Relaxed structures: R-3c In5Cl9(10-11) on I41/a HfGeO4(112)

1 cell of In5Cl9(10-11) on 2 of HfGeO4(112), with [1-10-1] along [1-31]; the film is strained by +2.3% and +1.1% in the plane and −1.4% along its normal. The learned potential PET-MAD placed the film on the substrate, for up to three pairs of terminations. DFT then relaxed up to 6 Å on each side of the interface, with the rest of the substrate held and the rest of the film rigid, and the same atoms of each slab alone.

The interface (36 Cl, 28 Ge, 28 Hf, 20 In and 112 O atoms), relaxed in r2SCAN+rVV10:
224
Lattice="6.2493 6.8527 0 -6.2493 6.8527 0 0 0 53.76" pbc="T T F"
O -3.554 5.784 6.931
O 2.695 5.784 6.931
O -1.537 3.279 7.2
O -1.537 10.131 7.2
O -3.775 8.624 7.373
O 2.474 8.624 7.373
O -1.057 7.08 7.555
O 5.192 7.08 7.555
O 0.428 4.764 7.91
Ge -1.976 8.611 7.922
Ge 4.273 8.611 7.922
O 0.428 11.617 7.91
Hf -1.982 5.142 7.976
Hf 4.267 5.142 7.976
Hf -4.924 6.735 8.042
Hf 1.325 6.735 8.042
Ge 1.375 3.243 8.122
Ge 1.376 10.096 8.122
O 0.533 1.866 8.783
O 0.533 8.719 8.783
O -3.502 3.931 8.947
O 2.748 3.931 8.947
O -3.216 6.616 9.202
O 3.033 6.616 9.202
O -1.848 2.028 9.719
O -1.848 8.881 9.719
O -1.553 4.81 10.079
O -5.743 6.568 10.065
O 0.507 6.568 10.065
O -1.553 11.662 10.079
O 0.866 3.599 10.697
O 0.866 10.452 10.697
Hf -0.066 1.688 10.858
Hf 3.118 3.423 10.92
Ge -0.033 5.102 10.905
Ge -3.153 6.873 10.931
Ge 3.097 6.873 10.931
Hf -0.067 8.541 10.858
Hf 3.118 10.276 10.92
Ge -0.033 11.954 10.905
O -4.087 8.361 11.102
O 2.163 8.361 11.102
O -3.679 5.347 11.652
O 2.57 5.347 11.652
O -1.592 7.194 11.692
O 4.657 7.194 11.692
O -1.366 3.101 12.026
O -1.366 9.954 12.026
O 0.089 5.466 12.636
O 0.089 12.319 12.636
O 0.308 1.386 12.971
O 2.402 3.226 13.016
O 0.308 8.239 12.971
O 2.402 10.079 13.016
O -3.488 7.053 13.563
O 2.761 7.053 13.563
Ge -1.265 3.426 13.763
Hf -4.39 5.139 13.763
Hf 1.86 5.139 13.763
Hf -1.265 6.853 13.763
Hf 4.984 6.853 13.763
Ge -4.39 8.566 13.763
Ge 1.86 8.566 13.763
Ge -1.265 10.279 13.763
O -2.166 4.939 13.963
O 4.083 4.939 13.963
O -1.808 8.766 14.51
O 4.442 8.766 14.51
O 0.286 3.753 14.555
O 0.287 10.606 14.555
O -5.743 6.526 14.89
O 0.506 6.526 14.89
O -4.282 8.893 15.502
O 1.967 8.893 15.502
O -4.063 4.813 15.837
O 2.187 4.813 15.837
O -1.968 6.652 15.882
O 4.281 6.652 15.882
O -1.61 3.627 16.429
O -1.61 10.479 16.429
Hf 0.614 3.426 16.629
Ge -2.511 5.139 16.629
Ge 3.738 5.139 16.629
Ge -5.636 6.853 16.629
Ge 0.614 6.853 16.629
Hf -2.511 8.566 16.629
Hf 3.738 8.566 16.629
Hf 0.614 10.279 16.629
O -0.288 1.513 16.828
O -0.288 8.366 16.828
O 0.071 5.34 17.375
O -4.084 7.18 17.421
O 2.165 7.18 17.421
O 0.071 12.193 17.375
O 2.385 3.099 17.756
O 2.385 9.952 17.756
O -2.404 5.466 18.367
O 3.846 5.466 18.367
O -0.09 3.226 18.747
O -2.184 8.239 18.702
O 4.065 8.239 18.702
O -0.09 10.079 18.747
O -5.981 7.053 19.294
O 0.269 7.053 19.294
Ge -0.633 1.713 19.494
Ge 2.492 3.426 19.494
Hf -0.633 5.139 19.494
Hf -3.757 6.853 19.494
Hf 2.492 6.853 19.494
Ge -0.632 8.566 19.494
Ge 2.492 10.279 19.494
Hf -0.632 11.992 19.494
O 1.591 4.939 19.694
O 1.591 11.792 19.694
O -4.3 8.766 20.241
O 1.949 8.766 20.241
O -2.206 3.753 20.286
O -2.206 10.606 20.286
O -1.986 6.526 20.621
O 4.263 6.526 20.621
O -0.553 2.005 21.24
O -0.547 8.923 21.217
O -0.29 4.798 21.556
O -4.441 6.643 21.607
O 1.787 6.661 21.608
O -0.314 11.707 21.587
O 2.158 3.642 22.156
O 2.16 10.433 22.163
Ge 4.472 6.751 22.343
Hf 1.147 8.563 22.32
Ge 1.278 11.966 22.325
Hf 1.277 1.721 22.415
Hf -1.811 3.459 22.354
Ge 1.253 5.145 22.368
Ge -1.927 6.85 22.363
Hf -1.886 10.277 22.428
O -2.775 8.382 22.534
O 3.548 8.263 22.762
O -2.422 5.326 23.105
O -0.36 7.157 23.102
O 3.833 5.344 23.176
O 5.947 7.176 23.179
O -0.079 3.126 23.497
O -0.128 9.961 23.524
O -4.867 5.463 24.035
O 1.329 5.455 24.088
O 1.541 8.151 24.345
O -4.592 8.175 24.412
O -2.5 3.21 24.461
O -2.652 10.076 24.563
Ge 3.226 8.425 24.654
O -2.23 7.015 25.087
Hf -3.233 5.11 25.236
Hf -6.153 6.83 25.235
Hf -0.047 6.883 25.213
Ge -0.056 3.392 25.282
Hf 3.024 5.094 25.318
O 3.958 7.002 25.292
Ge 0.08 10.261 25.332
Ge -3.112 8.563 25.421
O -0.833 11.8 25.52
O -0.995 4.899 25.564
O -0.518 1.824 25.904
O 1.714 10.491 25.917
O -0.553 8.751 25.963
O 1.457 3.768 26.119
O -4.559 6.343 26.413
O 1.472 6.358 26.436
Cl 3.643 4.632 27.77
In -3.829 7.925 27.815
In 1.124 5.063 28.028
Cl -1.274 5.784 28.452
Cl 0.402 2.554 28.727
Cl -4.673 6.26 29.53
Cl -2.814 8.954 29.981
Cl 1.782 6.257 30.098
In 3.181 9.294 30.4
In 1.182 1.331 31.106
Cl 0.223 10.349 31.376
In -0.851 6.973 31.546
Cl 5.176 7.323 31.599
Cl 0.474 3.534 31.925
Cl -2.824 4.315 32.92
In 2.954 4.627 33.129
Cl -3.787 7.707 33.101
Cl 2.164 7.992 33.073
In 1.159 10.481 33.605
Cl 0.139 5.495 34.321
In -0.954 2.083 34.509
Cl -0.807 8.962 34.502
Cl 0.135 12.408 34.693
In 1.159 7.414 35.419
Cl 2.329 2.943 35.924
In -3.005 6.45 35.982
Cl 3.331 6.492 36.03
Cl 2.136 9.805 35.954
Cl -1.019 3.893 37.438
Cl 0.176 0.583 37.516
Cl -0.015 7.445 37.548
In -0.931 10.79 37.496
In 1.153 2.973 38.051
Cl -4.073 4.833 38.778
Cl -3.13 8.275 38.965
In 3.264 8.308 38.968
Cl 2.168 4.891 39.153
In -5.098 6.76 39.867
Cl 0.173 2.296 40.405
Cl 5.191 5.861 40.483
Cl -0.049 9.134 40.512
In -1.036 5.674 40.748
Cl 3.363 9.933 41.846
In -3.021 10.121 41.841
Cl -3.993 6.782 42.033
Cl 2.054 6.715 42.102
In 1.188 9.146 42.609
In 5.085 7.357 43.276
Cl 0.135 4.093 43.409
Cl -0.827 7.644 43.611
Cl 0.147 11.041 43.724
In 1.161 5.987 44.54
Cl 3.356 5.027 44.939
Cl 2.163 8.462 44.957
In -0.573 9.177 46.108
Cl 0.085 6.18 46.68

The strained slab of R-3c In5Cl9(10-11) alone (36 Cl and 20 In atoms), relaxed in r2SCAN+rVV10:
56
Lattice="6.2493 6.8527 0 -6.2493 6.8527 0 0 0 33.6" pbc="T T F"
Cl 2.247 4.138 6.875
In -3.359 8.033 7.451
Cl 0.167 1.864 8.604
Cl -1.037 5.268 8.626
In 1.17 4.326 9.019
Cl -4.057 6.136 9.841
Cl -3.106 9.558 9.955
Cl 2.182 6.224 10.137
In -2.637 3.115 10.342
In -5.108 8.031 10.945
Cl 0.244 3.615 11.454
Cl 0.068 10.43 11.503
In -0.849 7.088 11.748
Cl 5.201 7.28 11.709
In 3.423 4.694 12.745
Cl -2.851 4.475 13.027
Cl -3.866 8.055 13.033
Cl 2.16 8.05 13.125
In 1.185 10.436 13.661
Cl 0.165 5.45 14.377
In -0.928 2.038 14.565
Cl -0.781 8.916 14.558
Cl 0.161 12.363 14.749
In 1.185 7.369 15.476
Cl 2.355 2.898 15.98
In -2.98 6.405 16.038
Cl 2.161 9.759 16.011
Cl 3.357 6.447 16.087
Cl -0.994 3.848 17.495
Cl 0.202 0.538 17.572
Cl 0.011 7.399 17.604
In -0.905 10.745 17.553
In 1.179 2.927 18.108
Cl -4.047 4.788 18.834
Cl -3.104 8.229 19.022
In 3.29 8.262 19.024
Cl 2.193 4.846 19.21
In -5.072 6.715 19.923
Cl 0.199 2.251 20.462
Cl 5.217 5.815 20.539
Cl -0.023 9.089 20.568
In -1.011 5.629 20.805
Cl 3.388 9.888 21.902
In -2.996 10.075 21.897
Cl -3.967 6.737 22.089
Cl 2.08 6.669 22.158
In 1.214 9.1 22.666
In 5.111 7.312 23.333
Cl 0.161 4.047 23.466
Cl -0.801 7.598 23.667
Cl 0.173 10.996 23.78
In 1.186 5.941 24.596
Cl 3.382 4.981 24.995
Cl 2.189 8.416 25.013
In -0.548 9.131 26.165
Cl 0.111 6.134 26.737

The interface (36 Cl, 28 Ge, 28 Hf, 20 In and 112 O atoms), relaxed in r2SCAN+rVV10:
224
Lattice="6.2493 6.8527 0 -6.2493 6.8527 0 0 0 53.76" pbc="T T F"
O -3.554 5.784 6.856
O 2.695 5.784 6.856
O -1.537 3.279 7.125
O -1.537 10.131 7.125
O -3.775 8.624 7.298
O 2.474 8.624 7.298
O -1.057 7.08 7.48
O 5.192 7.08 7.48
O 0.428 4.764 7.835
Ge -1.976 8.611 7.846
Ge 4.273 8.611 7.846
O 0.428 11.617 7.835
Hf -1.982 5.142 7.901
Hf 4.267 5.142 7.901
Ge 1.375 3.243 8.047
Hf -4.924 6.735 7.967
Hf 1.325 6.735 7.967
Ge 1.376 10.096 8.047
O 0.533 1.866 8.708
O 0.533 8.719 8.708
O -3.502 3.931 8.871
O 2.748 3.931 8.871
O -3.216 6.616 9.126
O 3.033 6.616 9.126
O -1.848 2.028 9.643
O -1.848 8.881 9.643
O -1.553 4.81 10.003
O -5.743 6.568 9.99
O 0.507 6.568 9.99
O -1.553 11.662 10.003
O 0.866 3.599 10.622
O 0.866 10.452 10.622
Hf -0.066 1.688 10.783
Hf 3.118 3.423 10.845
Ge -0.033 5.102 10.83
Hf -0.067 8.541 10.783
Hf 3.118 10.276 10.845
Ge -0.033 11.954 10.83
Ge -3.153 6.873 10.856
Ge 3.097 6.873 10.856
O -4.087 8.361 11.027
O 2.163 8.361 11.027
O -3.679 5.347 11.577
O 2.57 5.347 11.577
O -1.592 7.194 11.617
O 4.657 7.194 11.617
O -1.366 3.101 11.95
O -1.366 9.954 11.95
O 0.089 5.466 12.561
O 0.089 12.319 12.561
O 0.308 1.386 12.896
O 2.402 3.226 12.941
O 0.308 8.239 12.896
O 2.402 10.079 12.941
O -3.488 7.053 13.488
O 2.761 7.053 13.488
Ge -1.265 3.426 13.688
Hf -4.39 5.139 13.688
Hf 1.86 5.139 13.688
Hf -1.265 6.853 13.688
Hf 4.984 6.853 13.688
Ge -4.39 8.566 13.688
Ge 1.86 8.566 13.688
Ge -1.265 10.279 13.688
O -2.166 4.939 13.888
O 4.083 4.939 13.888
O -1.808 8.766 14.435
O 4.442 8.766 14.435
O 0.286 3.753 14.48
O 0.287 10.606 14.48
O -5.743 6.526 14.815
O 0.506 6.526 14.815
O -4.282 8.893 15.427
O 1.967 8.893 15.427
O -4.063 4.813 15.761
O 2.187 4.813 15.761
O -1.968 6.652 15.807
O 4.281 6.652 15.807
O -1.61 3.627 16.353
O -1.61 10.479 16.353
Hf 0.614 3.426 16.553
Ge -2.511 5.139 16.553
Ge 3.738 5.139 16.553
Ge -5.636 6.853 16.553
Ge 0.614 6.853 16.553
Hf -2.511 8.566 16.553
Hf 3.738 8.566 16.553
Hf 0.614 10.279 16.553
O -0.288 1.513 16.753
O -0.288 8.366 16.753
O 0.071 5.34 17.3
O -4.084 7.18 17.345
O 2.165 7.18 17.345
O 0.071 12.193 17.3
O 2.385 3.099 17.68
O 2.385 9.952 17.68
O -2.404 5.466 18.292
O 3.846 5.466 18.292
O -2.184 8.239 18.627
O 4.065 8.239 18.627
O -0.09 3.226 18.672
O -0.09 10.079 18.672
O -5.981 7.053 19.219
O 0.269 7.053 19.219
Ge -0.633 1.713 19.419
Ge 2.492 3.426 19.419
Hf -0.633 5.139 19.419
Hf -3.757 6.853 19.419
Hf 2.492 6.853 19.419
Ge -0.632 8.566 19.419
Ge 2.492 10.279 19.419
Hf -0.632 11.992 19.419
O 1.591 4.939 19.619
O 1.591 11.792 19.619
O -2.206 3.753 20.211
O -4.3 8.766 20.166
O 1.949 8.766 20.166
O -2.206 10.606 20.211
O -1.986 6.526 20.546
O 4.263 6.526 20.546
O -0.54 2.079 21.142
O -0.511 8.864 21.165
O -0.312 4.847 21.513
O -4.464 6.657 21.5
O -0.307 11.635 21.468
O 1.804 6.639 21.584
O 2.157 3.623 22.099
O 2.18 10.499 22.079
Hf 1.21 1.724 22.224
Ge 1.245 11.988 22.208
Hf -1.869 3.453 22.33
Ge 1.242 5.122 22.323
Ge 4.316 6.847 22.281
Ge -1.851 6.88 22.275
Hf 1.275 8.576 22.331
Hf -1.844 10.27 22.304
O -2.758 8.375 22.479
O 3.476 8.387 22.489
O 5.878 7.18 23.009
O 3.841 5.34 23.079
O -2.409 5.422 23.125
O -0.333 7.19 23.139
O -0.111 3.158 23.444
O -0.058 9.96 23.431
O -4.94 5.463 23.923
O 1.356 5.407 24.061
O -4.69 8.081 24.18
O 1.66 8.164 24.393
O -2.464 10.073 24.434
O -2.581 3.252 24.471
Hf -0.006 0.027 25.076
Hf -3.31 5.237 25.122
O 3.999 7.017 25.084
Ge -3.361 8.717 25.101
Ge 0.005 3.417 25.23
Hf 3.117 5.12 25.205
Hf 0.025 6.914 25.194
Ge 0.049 10.263 25.204
O -2.379 7.226 25.302
Ge 3.17 8.594 25.259
O -0.871 11.796 25.463
O -0.881 4.96 25.595
O -0.534 1.873 25.831
O 1.769 3.316 25.786
O -0.407 8.753 25.949
O 1.616 10.66 25.92
O -4.686 6.393 26.277
O 1.587 6.234 26.357
Cl 3.174 8.752 27.407
Cl 3.657 4.594 27.767
In 0.821 11.889 28.086
In 1.709 6.082 28.417
Cl 0.204 8.111 28.944
Cl 0.073 4.46 29.065
Cl 3.128 6.879 30.298
Cl 2.773 10.483 30.328
In -2.248 7.405 30.844
In 1.368 8.68 31.211
Cl -0.738 9.82 31.834
Cl 0.257 13.372 31.824
In -0.915 3.146 31.968
Cl 0.211 6.582 32.067
Cl 2.668 8.744 33.327
Cl -3.825 8.88 33.417
Cl -2.661 5.52 33.457
In 3.555 5.74 33.574
In -4.852 6.499 33.955
Cl 0.377 4.631 34.672
Cl -0.569 1.165 34.852
In -0.716 8.044 34.859
Cl 0.373 11.424 35.043
In 1.397 2.713 35.77
In -2.767 3.676 36.332
Cl -3.876 7.175 36.305
Cl 2.567 7.184 36.275
Cl -2.68 10.487 36.381
Cl -0.781 6.233 37.789
In 5.556 6.189 37.847
Cl 0.223 2.682 37.899
Cl 0.414 9.543 37.866
In 1.391 7.154 38.402
Cl -3.835 5.294 39.129
In -2.747 8.672 39.318
Cl 3.357 8.705 39.316
Cl 2.406 5.235 39.504
In 1.39 10.22 40.217
Cl 0.4 7.847 40.736
Cl 0.199 0.978 40.838
In -0.577 4.258 40.849
Cl -0.814 11.149 40.792
In 3.545 6.93 42.289
Cl -2.718 6.965 42.256
Cl 2.322 3.374 42.366
Cl 2.516 10.174 42.387
In -4.892 7.856 43.011
Cl 0.318 5.972 43.65
In -1.081 9.93 43.652
Cl -0.602 2.541 43.874
Cl 0.406 12.714 43.993
In -2.336 5.235 44.819
In 1.359 4.073 44.895
Cl 3.533 5.143 45.151
Cl -3.857 8.579 45.293
Cl 0.085 4.367 46.881

The strained slab of R-3c In5Cl9(10-11) alone (36 Cl and 20 In atoms), relaxed in r2SCAN+rVV10:
56
Lattice="6.2493 6.8527 0 -6.2493 6.8527 0 0 0 33.6" pbc="T T F"
Cl 2.849 6.027 7.043
Cl 0.54 8.697 8.616
Cl -0.586 5.291 8.788
In 1.586 6.37 9.022
In -0.974 12.058 9.156
Cl -3.739 4.581 9.907
Cl 3.532 7.901 10.029
In -2.259 7.31 10.238
Cl 2.631 4.492 10.292
In 1.577 9.428 10.895
Cl -5.843 7.122 11.507
Cl 0.623 7.067 11.561
Cl -0.595 10.327 11.647
In -0.579 3.487 11.662
Cl -2.496 6.14 13.098
In 3.463 6.219 13.078
Cl 2.755 9.461 13.06
Cl -3.715 9.433 13.159
In -4.706 7.062 13.676
Cl 0.523 5.194 14.392
Cl -0.423 1.728 14.573
In -0.569 8.607 14.58
Cl 0.52 11.987 14.764
In 1.543 3.276 15.491
Cl -3.729 7.738 16.025
Cl 2.714 7.747 15.995
In -2.621 4.24 16.053
Cl 3.715 4.197 16.102
Cl -0.635 6.796 17.509
Cl 0.37 3.245 17.619
In 5.703 6.753 17.568
Cl 0.56 10.107 17.587
In 1.538 7.717 18.122
Cl -3.688 5.857 18.849
In -2.601 9.235 19.039
Cl 3.504 9.268 19.037
Cl 2.552 5.798 19.224
In 1.536 10.783 19.938
Cl 0.546 8.41 20.456
Cl -0.667 11.712 20.513
Cl 0.345 1.541 20.558
In -0.431 4.821 20.57
Cl -2.571 7.528 21.976
In 3.691 7.493 22.009
Cl 2.469 3.937 22.087
Cl 2.663 10.738 22.107
In -4.745 8.419 22.732
Cl 0.464 6.535 23.37
In -0.935 10.493 23.372
Cl -0.455 3.104 23.594
Cl -5.697 6.425 23.713
In -2.189 5.798 24.54
In 1.506 4.636 24.616
Cl 3.679 5.706 24.872
Cl -3.71 9.142 25.014
Cl 0.231 4.93 26.602
